Relaxed structures from a DFT study of these cases:
- the reaction O-H* + Hf(MeCp)2Me(OMe) → O-Hf(MeCp)2Me* + MeOH (Hf(MeCp)2Me(OMe) = methoxo(methyl)bis(methylcyclopentadienyl)hafnium) at a full inhibitor layer of acetic acid (bound by AcOH + OH* → C2H3O2* + H2O; 3.4 per nm²), less one molecule per cell, on amorphous SiO2 with 4.1 OH per nm²
- the reaction O-H* + Hf(MeCp)2Me(OMe) → O-Hf(MeCp)2(OMe)* + CH4 (Hf(MeCp)2Me(OMe) = methoxo(methyl)bis(methylcyclopentadienyl)hafnium) at a full inhibitor layer of acetic acid (bound by AcOH + OH* → C2H3O2* + H2O; 3.4 per nm²), less one molecule per cell, on amorphous SiO2 with 4.1 OH per nm²
- methoxo(methyl)bis(methylcyclopentadienyl)hafnium adsorbed on a full inhibitor layer of acetic acid (bound by AcOH + OH* → C2H3O2* + H2O; 3.4 per nm²), less one molecule per cell, on amorphous SiO2 with 4.1 OH per nm²
- the reaction [C2H3O2]* + Hf(MeCp)2Me(OMe) → Me* + [C2H3O2]Hf(MeCp)2(OMe) (Hf(MeCp)2Me(OMe) = methoxo(methyl)bis(methylcyclopentadienyl)hafnium) at a full inhibitor layer of acetic acid (bound by AcOH + OH* → C2H3O2* + H2O; 3.4 per nm²), less one molecule per cell, on amorphous SiO2 with 4.1 OH per nm²
- the reaction O-H* + Hf(MeCp)2Me(OMe) → O-Hf(MeCp)2Me* + MeOH (Hf(MeCp)2Me(OMe) = methoxo(methyl)bis(methylcyclopentadienyl)hafnium) at a full inhibitor layer of acetic acid (bound by AcOH + OH* → C2H3O2* + H2O; 3.4 per nm²) on amorphous SiO2 with 4.1 OH per nm²
- the reaction O-H* + Hf(MeCp)2Me(OMe) → O-Hf(MeCp)2(OMe)* + CH4 (Hf(MeCp)2Me(OMe) = methoxo(methyl)bis(methylcyclopentadienyl)hafnium) at a full inhibitor layer of acetic acid (bound by AcOH + OH* → C2H3O2* + H2O; 3.4 per nm²) on amorphous SiO2 with 4.1 OH per nm²
- the reaction [C2H3O2]* + Hf(MeCp)2Me(OMe) → Me* + [C2H3O2]Hf(MeCp)2(OMe) (Hf(MeCp)2Me(OMe) = methoxo(methyl)bis(methylcyclopentadienyl)hafnium) at a full inhibitor layer of acetic acid (bound by AcOH + OH* → C2H3O2* + H2O; 3.4 per nm²) on amorphous SiO2 with 4.1 OH per nm²
- methoxo(methyl)bis(methylcyclopentadienyl)hafnium adsorbed on a full inhibitor layer of acetic acid (bound by AcOH + OH* → C2H3O2* + H2O; 3.4 per nm²) on amorphous SiO2 with 4.1 OH per nm²

They can include metastable forms and reference structures, such as a clean host or a free molecule. Learned potentials proposed many of the starting structures, and made any amorphous part.

A slab (C24H42HfO66Si29), relaxed in r2SCAN+rVV10 with the first 34 atoms held:
162
Lattice="12.0481 0 0 -0.1842 12.0409 0 0 0 30" pbc="T T F"
H 6.495 8.504 6
H 1.397 2.37 6.221
H 5.891 4.253 6.189
H 11.44 11.547 6.236
O 0.269 11.591 6.618
O 0.771 2.226 6.933
O 8.161 3.645 7.092
H 10.633 4.226 7.212
Si 6.606 3.958 7.436
Si 6.571 8.685 7.449
Si 0.771 0.764 7.654
O 7.192 10.182 7.744
H 2.94 4.14 7.884
Si 9.444 3.98 8.027
O 5.941 2.668 8.148
O 7.549 7.546 8.092
O 5.076 8.57 8.086
O 2.237 0.405 8.21
O 6.488 5.182 8.481
O 9.145 0.083 8.704
O 11.695 0.874 8.784
O 9.067 5.368 8.81
O 3.884 10.753 8.875
O 9.703 2.679 8.951
Si 7.654 6.183 8.968
Si 7.948 10.878 9.001
Si 3.326 0.06 9.346
Si 10.2 1.178 9.301
Si 4.285 9.267 9.312
O 8.806 9.659 9.647
O 2.968 8.441 9.835
O 6.863 11.426 10.101
O 5.329 9.28 10.562
O 2.308 11.819 10.685
Si 3.002 4.299 9.331
O 2.995 5.893 9.478
O 4.472 1.164 9.659
Si 5.352 2.52 9.655
O 4.374 3.75 9.988
O 1.796 3.583 10.145
O 7.306 6.457 10.519
Si 2.843 7.026 10.589
O 6.543 2.646 10.761
O 10.338 1.105 10.908
Si 9.202 9.475 11.214
O 1.414 6.789 11.322
O 10.69 9.992 11.483
O 11.746 3.283 11.577
O 4.136 7.039 11.586
Si 1.319 3.313 11.674
O 9.006 7.964 11.737
Si 7.111 11.485 11.708
O 9.051 3.18 11.762
Si 10.465 2.373 11.923
Si 4.973 8.406 11.925
Si 7.604 2.466 11.962
Si 7.667 7.079 11.959
Si 2.001 0.288 12.135
O 7.906 0.884 12.075
O 8.198 10.378 12.091
O 1.971 1.921 12.215
O 0.31 11.811 12.297
O 6.41 7.956 12.524
O 1.752 4.572 12.63
O 5.875 11.257 12.73
Si 1.218 6.106 12.795
Si 11.427 10.608 12.782
O 4.005 9.239 12.91
O 7.976 5.92 13.032
O 2.767 11.598 13.218
O 10.731 1.833 13.421
O 7.063 2.868 13.444
O 11.751 6.071 13.406
O 0.232 9.365 13.356
O 1.955 7.221 13.734
O 10.349 11.252 13.843
H 5.611 4.93 13.963
Si 3.348 10.287 13.968
Si 10.238 0.698 14.439
H 4.987 6.51 14.408
Si 1.15 8.493 14.372
Si 5.885 11.374 14.365
Si 8.528 5.733 14.537
O 9.157 4.257 14.669
O 6.135 0.873 14.785
O 8.706 1.064 14.804
Si 7.338 1.936 14.752
C 5.171 5.5 14.783
Si 11.272 6.529 14.9
O 9.69 6.836 14.859
O 2.264 9.523 14.902
O 7.166 10.473 14.905
O 4.53 10.763 14.949
H 4.229 5.056 15.094
O 0.987 0.349 15.181
O 0.069 7.831 15.4
H 9.342 3.954 15.588
O 1.572 4.953 15.608
O 7.37 6.044 15.651
H 9.523 9.813 15.821
O 10.963 0.754 15.93
C 6.112 5.578 15.941
O 11.455 5.335 16.036
C 0.214 0.396 16.104
O 7.169 2.812 16.117
C 7.56 10.521 16.204
C 0.583 4.7 16.253
H 8.383 8.568 16.251
C 8.687 9.589 16.486
H 5.302 8.332 16.644
H 3.383 6.485 16.999
O 7.027 11.254 17.003
O 5.834 5.328 17.08
C 7.953 2.867 17.222
H 11.668 3.048 17.169
O 9.099 3.253 17.16
C 4.404 8.451 17.233
C 0.48 3.695 17.348
H 1.403 3.127 17.42
C 3.383 7.488 17.402
C 0.532 0.044 17.518
H 8.982 9.662 17.529
H 1.609 0.01 17.656
H -0.061 11.091 17.72
H 0.379 7.351 17.902
C 4.031 9.615 17.948
H 4.595 10.533 17.994
H 0.057 0.736 18.212
H 7.284 7.511 18.207
C 2.382 8.036 18.238
H 7.07 1.34 18.345
H 0.285 4.214 18.29
C 7.249 2.415 18.446
H 3.379 4.683 18.397
H 6.276 2.904 18.502
C 2.793 9.352 18.573
C 1.133 7.357 18.694
H 1.327 6.322 18.98
H 6.715 10.027 19.023
C 6.961 7.814 19.193
H 2.255 10.021 19.228
H 7.842 2.621 19.331
H 6.871 5.064 19.289
C 3.587 4.713 19.474
Hf 4.507 7.821 19.642
H 0.703 7.863 19.558
C 6.672 9.137 19.63
H 4.326 3.93 19.69
O 4.055 5.955 19.871
H 2.667 4.458 20.016
C 7.063 5.467 20.282
C 6.806 6.934 20.295
H 8.105 5.256 20.541
H 6.424 4.949 20.999
C 6.276 9.063 20.977
H 2.241 8.331 21.277
C 6.352 7.704 21.384
C 3.299 8.587 21.389
H 3.353 9.669 21.546
H 5.956 9.887 21.595
H 3.65 8.114 22.312
H 6.095 7.318 22.359

A slab (C24H42HfO66Si29), relaxed in r2SCAN+rVV10 with the first 34 atoms held:
162
Lattice="12.0481 0 0 -0.1842 12.0409 0 0 0 30" pbc="T T F"
H 6.495 8.504 6
H 1.397 2.37 6.221
H 5.891 4.253 6.189
H 11.44 11.547 6.236
O 0.269 11.591 6.618
O 0.771 2.226 6.933
O 8.161 3.645 7.092
H 10.633 4.226 7.212
Si 6.606 3.958 7.436
Si 6.571 8.685 7.449
Si 0.771 0.764 7.654
O 7.192 10.182 7.744
H 2.94 4.14 7.884
Si 9.444 3.98 8.027
O 5.941 2.668 8.148
O 7.549 7.546 8.092
O 5.076 8.57 8.086
O 2.237 0.405 8.21
O 6.488 5.182 8.481
O 9.145 0.083 8.704
O 11.695 0.874 8.784
O 9.067 5.368 8.81
O 3.884 10.753 8.875
O 9.703 2.679 8.951
Si 7.654 6.183 8.968
Si 7.948 10.878 9.001
Si 3.326 0.06 9.346
Si 10.2 1.178 9.301
Si 4.285 9.267 9.312
O 8.806 9.659 9.647
O 2.968 8.441 9.835
O 6.863 11.426 10.101
O 5.329 9.28 10.562
O 2.308 11.819 10.685
Si 3.003 4.3 9.33
O 3.001 5.894 9.476
O 4.473 1.163 9.659
Si 5.352 2.52 9.655
O 4.373 3.748 9.988
O 1.795 3.587 10.144
O 7.308 6.456 10.52
Si 2.844 7.026 10.588
O 6.544 2.646 10.758
O 10.34 1.106 10.908
Si 9.203 9.475 11.214
O 1.414 6.785 11.318
O 10.691 9.992 11.481
O 11.746 3.285 11.578
O 4.135 7.04 11.587
Si 1.319 3.315 11.673
O 9.006 7.965 11.738
Si 7.112 11.486 11.708
O 9.051 3.181 11.76
Si 10.465 2.374 11.924
Si 4.973 8.407 11.925
Si 7.605 2.467 11.96
Si 7.667 7.079 11.96
Si 2.001 0.288 12.135
O 7.908 0.884 12.072
O 8.198 10.378 12.09
O 1.969 1.92 12.212
O 0.313 11.806 12.303
O 6.41 7.957 12.524
O 1.756 4.572 12.63
O 5.877 11.258 12.731
Si 1.221 6.106 12.793
Si 11.424 10.605 12.783
O 4.006 9.242 12.91
O 7.977 5.925 13.037
O 2.771 11.602 13.218
O 10.73 1.832 13.421
O 7.06 2.87 13.439
O 11.756 6.068 13.407
O 0.221 9.36 13.364
O 1.957 7.224 13.728
O 10.343 11.251 13.838
H 5.61 4.907 13.99
Si 3.348 10.289 13.967
Si 10.232 0.697 14.437
H 5.009 6.503 14.408
Si 1.149 8.491 14.374
Si 5.883 11.378 14.366
Si 8.533 5.734 14.54
Si 7.334 1.94 14.749
O 9.155 4.254 14.666
O 6.13 0.878 14.782
O 8.7 1.066 14.799
C 5.18 5.497 14.801
Si 11.28 6.522 14.905
O 9.699 6.831 14.865
O 2.26 9.528 14.897
O 7.163 10.478 14.911
O 4.529 10.765 14.95
H 4.233 5.069 15.121
O 0.984 0.359 15.186
O 0.079 7.821 15.408
H 9.344 3.945 15.581
O 1.583 4.952 15.606
O 7.38 6.047 15.659
H 9.504 9.794 15.834
O 10.954 0.746 15.928
O 11.462 5.317 16.028
C 6.123 5.58 15.956
C 0.206 0.391 16.104
O 7.163 2.817 16.113
C 0.589 4.675 16.232
C 7.547 10.525 16.214
H 8.352 8.566 16.292
C 8.668 9.588 16.506
H 5.298 8.428 16.68
H 3.418 6.524 16.964
O 7.009 11.259 17.008
H 11.661 2.999 17.09
O 9.101 3.236 17.15
O 5.852 5.332 17.097
C 7.948 2.873 17.217
C 4.383 8.514 17.25
H 1.399 3.055 17.339
C 0.479 3.631 17.29
C 3.383 7.522 17.38
C 0.517 0.028 17.517
H 8.967 9.677 17.547
H -0.075 11.072 17.708
H 1.409 12.037 17.66
H 0.241 7.642 18.043
C 3.96 9.658 17.969
H 4.495 10.591 18.044
H 0.035 0.713 18.213
C 2.348 8.031 18.196
H 7.013 1.383 18.348
H 0.29 4.114 18.251
H 7.248 7.529 18.261
C 7.235 2.449 18.447
H 3.254 4.769 18.381
H 1.224 6.234 18.445
H 6.283 2.979 18.506
C 1.111 7.306 18.614
C 2.714 9.352 18.561
H 6.664 10.049 19.051
C 6.907 7.837 19.239
H 2.146 9.999 19.212
H 7.841 2.634 19.328
H 6.9 5.103 19.33
C 3.523 4.753 19.446
H 4.288 3.977 19.581
Hf 4.444 7.851 19.646
H 0.895 7.454 19.673
C 6.609 9.162 19.663
O 3.989 5.985 19.876
H 2.639 4.455 20.025
C 6.994 5.496 20.341
C 6.733 6.964 20.342
H 8.007 5.286 20.697
H 6.291 4.968 20.987
C 6.189 9.096 21.002
H 2.151 8.393 21.251
C 6.258 7.739 21.418
C 3.212 8.635 21.37
H 3.276 9.718 21.52
H 5.854 9.923 21.608
H 3.546 8.166 22.3
H 5.977 7.359 22.389

A slab (C24H42HfO66Si29), relaxed in r2SCAN+rVV10 with the first 34 atoms held:
162
Lattice="12.0481 0 0 -0.1842 12.0409 0 0 0 30" pbc="T T F"
H 6.495 8.504 6
H 1.397 2.37 6.221
H 5.891 4.253 6.189
H 11.44 11.547 6.236
O 0.269 11.591 6.618
O 0.771 2.226 6.933
O 8.161 3.645 7.092
H 10.633 4.226 7.212
Si 6.606 3.958 7.436
Si 6.571 8.685 7.449
Si 0.771 0.764 7.654
O 7.192 10.182 7.744
H 2.94 4.14 7.884
Si 9.444 3.98 8.027
O 5.941 2.668 8.148
O 7.549 7.546 8.092
O 5.076 8.57 8.086
O 2.237 0.405 8.21
O 6.488 5.182 8.481
O 9.145 0.083 8.704
O 11.695 0.874 8.784
O 9.067 5.368 8.81
O 3.884 10.753 8.875
O 9.703 2.679 8.951
Si 7.654 6.183 8.968
Si 7.948 10.878 9.001
Si 3.326 0.06 9.346
Si 10.2 1.178 9.301
Si 4.285 9.267 9.312
O 8.806 9.659 9.647
O 2.968 8.441 9.835
O 6.863 11.426 10.101
O 5.329 9.28 10.562
O 2.308 11.819 10.685
Si 3.002 4.296 9.331
O 2.993 5.89 9.478
O 4.473 1.164 9.659
Si 5.354 2.519 9.658
O 4.375 3.749 9.99
O 1.794 3.574 10.139
O 7.305 6.46 10.515
Si 2.841 7.026 10.586
O 6.542 2.643 10.768
O 10.335 1.105 10.91
Si 9.202 9.479 11.213
O 1.405 6.792 11.308
O 10.687 10.004 11.478
O 11.742 3.277 11.58
O 4.133 7.035 11.585
Si 1.316 3.309 11.669
O 9.015 7.965 11.731
Si 7.104 11.484 11.711
O 9.045 3.176 11.782
Si 10.461 2.368 11.932
Si 7.675 7.083 11.949
Si 4.973 8.402 11.925
Si 7.596 2.463 11.978
Si 2.002 0.286 12.137
O 7.903 0.88 12.085
O 8.187 10.371 12.089
O 1.97 1.919 12.217
O 0.31 11.813 12.304
O 6.412 7.947 12.52
O 1.748 4.575 12.616
O 5.867 11.263 12.733
Si 1.206 6.106 12.779
Si 11.414 10.618 12.784
O 3.999 9.242 12.894
O 7.993 5.917 13.011
O 2.768 11.597 13.221
O 10.73 1.834 13.434
O 11.739 6.069 13.39
O 0.203 9.368 13.371
O 7.044 2.867 13.456
H 5.451 5.324 13.71
O 1.939 7.223 13.718
O 10.32 11.261 13.827
Si 3.35 10.279 13.963
Si 10.222 0.699 14.448
Si 1.135 8.492 14.367
Si 5.885 11.366 14.371
Si 8.5 5.751 14.534
H 4.071 5.993 14.627
O 9.091 4.27 14.727
C 5.076 5.585 14.702
O 6.13 0.864 14.804
O 8.699 1.093 14.826
Si 7.319 1.945 14.771
Si 11.269 6.517 14.891
O 9.689 6.827 14.862
O 2.263 9.51 14.889
O 7.186 10.486 14.883
O 4.528 10.752 14.951
O 0.949 0.184 15.208
H 5.065 4.663 15.286
C 5.989 6.573 15.35
O 0.074 7.809 15.404
O 1.561 4.938 15.542
H 9.283 3.972 15.646
O 7.272 6.112 15.55
O 5.685 7.666 15.737
H 9.532 9.842 15.756
O 10.946 0.711 15.94
O 11.45 5.3 16.004
C 0.166 0.246 16.122
O 7.139 2.796 16.162
C 0.575 4.648 16.176
H 8.437 8.562 16.221
C 7.548 10.473 16.192
C 8.722 9.592 16.443
H 3.07 7.425 16.837
H 11.692 2.907 16.94
O 6.954 11.122 17.02
C 7.954 2.805 17.246
O 9.088 3.226 17.18
C 0.473 3.568 17.197
H 4.524 9.628 17.232
H 1.411 3.023 17.255
H 3.343 5.17 17.394
H 9.035 9.673 17.48
C 0.249 11.869 17.527
H 1.275 11.526 17.63
C 2.947 8.119 17.658
H 4.916 4.451 17.778
H 11.611 11.062 17.795
H 6.831 8.209 17.896
C 3.73 9.276 17.872
H 0.224 6.972 18.129
H 0.225 0.655 18.209
H 0.226 4.008 18.165
C 3.989 4.845 18.221
H 7.146 1.188 18.303
H 7.078 5.566 18.281
C 7.308 2.258 18.466
H 6.327 2.715 18.602
H 3.489 4.012 18.735
C 2.013 7.998 18.715
H 1.471 5.926 18.82
C 1.004 6.911 18.894
C 6.684 8.195 18.966
O 4.258 5.87 19.113
C 3.278 9.884 19.07
H 7.937 2.42 19.337
C 7.245 5.693 19.353
H 6.16 10.306 19.424
H 8.311 5.531 19.542
H 3.674 10.785 19.516
C 2.226 9.093 19.588
Hf 4.357 7.716 19.698
C 6.825 7.054 19.796
C 6.318 9.3 19.78
H 6.684 4.921 19.883
H 0.523 6.978 19.87
H 1.684 9.273 20.504
C 6.471 7.442 21.104
C 6.164 8.831 21.096
H 2.39 7.019 21.618
C 3.411 7.401 21.72
H 6.435 6.793 21.966
H 5.856 9.412 21.953
H 3.979 6.66 22.291
H 3.354 8.305 22.336

A slab (C24H42HfO66Si29), relaxed in r2SCAN+rVV10 with the first 34 atoms held:
162
Lattice="12.0481 0 0 -0.1842 12.0409 0 0 0 30" pbc="T T F"
H 6.495 8.504 6
H 1.397 2.37 6.221
H 5.891 4.253 6.189
H 11.44 11.547 6.235
O 0.269 11.591 6.618
O 0.771 2.226 6.933
O 8.161 3.645 7.092
H 10.633 4.226 7.212
Si 6.606 3.958 7.436
Si 6.571 8.685 7.449
Si 0.771 0.764 7.654
O 7.192 10.182 7.744
H 2.94 4.14 7.884
Si 9.444 3.98 8.027
O 5.941 2.668 8.148
O 7.549 7.546 8.092
O 5.076 8.57 8.086
O 2.237 0.405 8.21
O 6.488 5.182 8.481
O 9.145 0.083 8.704
O 11.695 0.874 8.784
O 9.067 5.368 8.81
O 3.884 10.753 8.875
O 9.703 2.679 8.951
Si 7.654 6.183 8.968
Si 7.948 10.878 9.001
Si 3.326 0.06 9.346
Si 10.2 1.178 9.301
Si 4.285 9.267 9.312
O 8.806 9.659 9.647
O 2.968 8.441 9.835
O 6.863 11.426 10.101
O 5.329 9.28 10.562
O 2.308 11.819 10.685
Si 3.016 4.302 9.321
O 3.067 5.898 9.426
O 4.475 1.158 9.658
Si 5.352 2.513 9.653
O 4.371 3.735 9.997
O 1.793 3.611 10.131
O 7.351 6.417 10.549
Si 2.856 7.011 10.548
O 6.539 2.634 10.759
O 10.317 1.098 10.915
O 1.393 6.733 11.189
Si 9.209 9.467 11.214
O 10.692 10.012 11.485
O 11.743 3.26 11.559
O 4.123 7.028 11.577
O 9.037 3.184 11.738
Si 1.315 3.326 11.655
O 9.006 7.964 11.749
Si 7.109 11.466 11.706
Si 10.448 2.378 11.914
Si 4.957 8.403 11.912
Si 7.594 2.472 11.963
Si 7.669 7.067 12.001
Si 1.991 0.299 12.131
O 7.854 0.881 12.126
O 8.221 10.389 12.083
O 1.983 1.938 12.204
O 0.285 11.864 12.31
O 6.397 7.97 12.495
O 1.714 4.596 12.607
Si 1.173 6.143 12.693
O 5.872 11.137 12.692
Si 11.364 10.684 12.795
O 3.953 9.248 12.855
O 7.944 6.009 13.194
O 2.738 11.61 13.237
O 11.698 6.133 13.274
O 7.087 2.935 13.441
O 10.655 1.916 13.452
O 0.129 9.465 13.459
O 1.89 7.325 13.556
O 10.235 11.357 13.786
Si 3.329 10.274 13.95
H 4.663 3.189 14.243
Si 1.104 8.52 14.34
Si 5.888 11.296 14.323
H 5.366 6.01 14.445
Si 10.139 0.768 14.457
H 4.319 7.438 14.507
O 6.067 0.83 14.585
Si 7.203 1.94 14.723
Si 8.22 6.224 14.806
Si 11.284 6.495 14.816
O 8.64 1.225 14.905
O 9.737 6.828 14.926
O 2.261 9.495 14.887
O 7.222 10.54 14.917
O 4.534 10.702 14.923
C 4.965 6.787 15.096
O 0.873 0.076 15.299
C 4.395 3.136 15.303
O 7.296 7.491 15.314
O 1.764 5.21 15.357
O 0.109 7.757 15.376
H 4.084 2.111 15.503
H 3.596 3.847 15.498
O 8.042 4.968 15.733
C 6.02 7.631 15.748
O 11.61 5.165 15.758
H 9.525 9.923 15.772
O 10.879 0.754 15.932
C 0.82 4.685 15.9
H 4.339 6.346 15.867
O 6.72 2.765 16.073
C 5.567 3.506 16.125
C 0.067 0.244 16.179
C 7.594 10.724 16.222
H 10.098 3.374 16.324
H 0.187 2.734 16.384
O 5.77 8.461 16.583
C 8.802 9.935 16.587
H 8.482 8.904 16.737
H 1.907 3.078 16.755
C 0.897 3.471 16.754
O 5.644 4.525 16.793
O 6.991 11.474 16.946
H 3.148 1.167 17.261
C 9.837 3.405 17.367
H 9.228 10.328 17.506
C 0.083 11.991 17.625
H 4.609 0.27 17.684
H 8.754 1.485 17.69
Hf 7.649 4.463 17.748
H 0.583 3.712 17.771
H 1.106 11.68 17.808
H 11.439 11.2 17.923
H 10.576 5.42 17.988
C 3.863 0.969 18.068
C 9.117 2.426 18.079
H 0.011 0.829 18.221
C 10.076 4.497 18.241
O 7.531 6.245 18.366
C 4.502 2.214 18.591
H 7.072 8.218 18.627
H 2.801 3.664 18.737
H 3.304 0.452 18.856
H 6.559 1.539 18.915
C 3.847 3.449 18.9
C 5.833 2.338 18.968
H 8.752 7.769 19.009
C 7.707 7.443 19.063
C 8.915 2.916 19.39
C 6.056 3.685 19.433
C 4.771 4.333 19.408
H 7.931 11.357 19.372
C 9.512 4.19 19.502
H 4.586 5.355 19.707
H 9.545 11.953 19.823
H 7.439 7.313 20.116
C 8.718 11.312 20.123
H 8.382 2.401 20.175
H 6.777 3.937 20.207
H 9.068 10.286 20.226
H 9.84 6.063 20.492
C 9.567 5.036 20.731
H 8.331 11.653 21.082
H 8.611 5.055 21.258
H 10.312 4.649 21.431

A slab (C23H38HfO66Si29), relaxed in r2SCAN+rVV10 with the first 34 atoms held:
157
Lattice="12.0481 0 0 -0.1842 12.0409 0 0 0 30" pbc="T T F"
H 6.495 8.504 6
H 1.397 2.37 6.221
H 5.891 4.253 6.189
H 11.44 11.547 6.235
O 0.269 11.591 6.618
O 0.771 2.226 6.933
O 8.161 3.645 7.092
H 10.633 4.226 7.212
Si 6.606 3.958 7.436
Si 6.571 8.685 7.449
Si 0.771 0.764 7.654
O 7.192 10.182 7.744
H 2.94 4.14 7.884
Si 9.444 3.98 8.027
O 5.941 2.668 8.148
O 7.549 7.546 8.092
O 5.076 8.57 8.086
O 2.237 0.405 8.21
O 6.488 5.182 8.481
O 9.145 0.083 8.704
O 11.695 0.874 8.784
O 9.067 5.368 8.81
O 3.884 10.753 8.875
O 9.703 2.679 8.951
Si 7.654 6.183 8.968
Si 7.948 10.878 9.001
Si 3.326 0.06 9.346
Si 10.2 1.178 9.301
Si 4.285 9.267 9.312
O 8.806 9.659 9.647
O 2.968 8.441 9.835
O 6.863 11.426 10.101
O 5.329 9.28 10.562
O 2.308 11.819 10.685
Si 3.023 4.305 9.322
O 3.09 5.901 9.415
O 4.476 1.156 9.658
Si 5.354 2.511 9.652
O 4.372 3.731 9.999
O 1.798 3.634 10.149
O 7.35 6.418 10.548
Si 2.867 7.008 10.541
O 6.546 2.632 10.752
O 10.318 1.096 10.915
O 1.4 6.717 11.169
Si 9.211 9.466 11.213
O 10.694 10.01 11.482
O 11.744 3.254 11.565
O 4.126 7.028 11.577
O 9.041 3.18 11.74
Si 1.315 3.33 11.668
O 9.006 7.962 11.747
Si 7.109 11.463 11.707
Si 10.45 2.371 11.919
Si 4.958 8.404 11.913
Si 7.596 2.47 11.96
Si 7.668 7.067 12
Si 1.989 0.298 12.131
O 7.854 0.878 12.124
O 8.222 10.387 12.082
O 1.985 1.94 12.21
O 0.281 11.869 12.307
O 6.398 7.972 12.496
O 1.694 4.596 12.64
Si 1.162 6.152 12.675
O 5.875 11.13 12.694
O 3.949 9.249 12.85
Si 11.365 10.683 12.793
O 7.942 6.007 13.19
O 11.686 6.157 13.248
O 2.732 11.608 13.24
O 7.083 2.934 13.433
O 10.657 1.904 13.457
O 1.884 7.32 13.547
O 0.139 9.468 13.451
O 10.229 11.348 13.78
Si 3.325 10.271 13.95
H 4.681 3.238 14.198
Si 1.101 8.514 14.339
Si 5.885 11.295 14.325
H 5.344 6.036 14.439
Si 10.129 0.756 14.457
H 4.315 7.476 14.518
O 6.056 0.831 14.575
Si 7.194 1.939 14.715
Si 8.221 6.216 14.803
Si 11.281 6.491 14.801
O 8.63 1.22 14.895
O 9.736 6.82 14.924
O 2.262 9.484 14.887
O 7.217 10.547 14.931
O 4.531 10.699 14.922
C 4.956 6.812 15.097
O 0.845 0.043 15.291
C 4.399 3.18 15.254
O 7.297 7.478 15.319
H 4.07 2.158 15.443
H 0.708 2.624 15.438
O 0.095 7.757 15.367
H 3.61 3.901 15.451
O 1.809 5.346 15.538
O 8.054 4.953 15.72
O 11.629 5.121 15.674
C 0.853 4.668 15.826
C 6.022 7.637 15.753
H 9.524 9.954 15.837
O 10.859 0.724 15.938
H 4.325 6.374 15.867
O 6.709 2.769 16.059
C 5.565 3.528 16.094
C 0.041 0.203 16.176
C 7.576 10.735 16.241
C 0.926 3.261 16.3
H 10.103 3.323 16.307
O 5.786 8.468 16.589
C 8.772 9.938 16.626
H 1.927 3.04 16.656
H 8.454 8.901 16.736
O 5.652 4.548 16.759
O 6.973 11.497 16.953
H 0.18 3.059 17.065
H 3.128 1.155 17.155
C 9.835 3.359 17.348
H 4.578 0.259 17.615
H 9.163 10.31 17.569
C 0.064 11.92 17.615
H 8.719 1.457 17.669
Hf 7.649 4.446 17.727
H 1.086 11.598 17.781
H 11.418 11.127 17.901
C 3.828 0.964 17.977
H 10.606 5.361 17.97
C 9.094 2.393 18.056
H 0.004 0.747 18.231
C 10.085 4.449 18.221
O 7.537 6.223 18.363
C 4.462 2.211 18.504
H 2.76 3.666 18.626
H 7.022 8.176 18.661
H 3.252 0.457 18.759
C 3.805 3.447 18.806
H 6.508 1.525 18.859
C 5.786 2.328 18.905
C 7.671 7.409 19.089
H 8.708 7.763 19.058
C 4.724 4.325 19.334
C 8.887 2.891 19.365
C 6.009 3.673 19.375
C 9.506 4.156 19.478
H 4.538 5.348 19.632
H 8.34 2.385 20.146
H 7.392 7.247 20.135
H 6.719 3.917 20.161
H 9.861 6.025 20.466
C 9.566 5.004 20.706
H 8.604 5.043 21.222
H 10.296 4.604 21.413
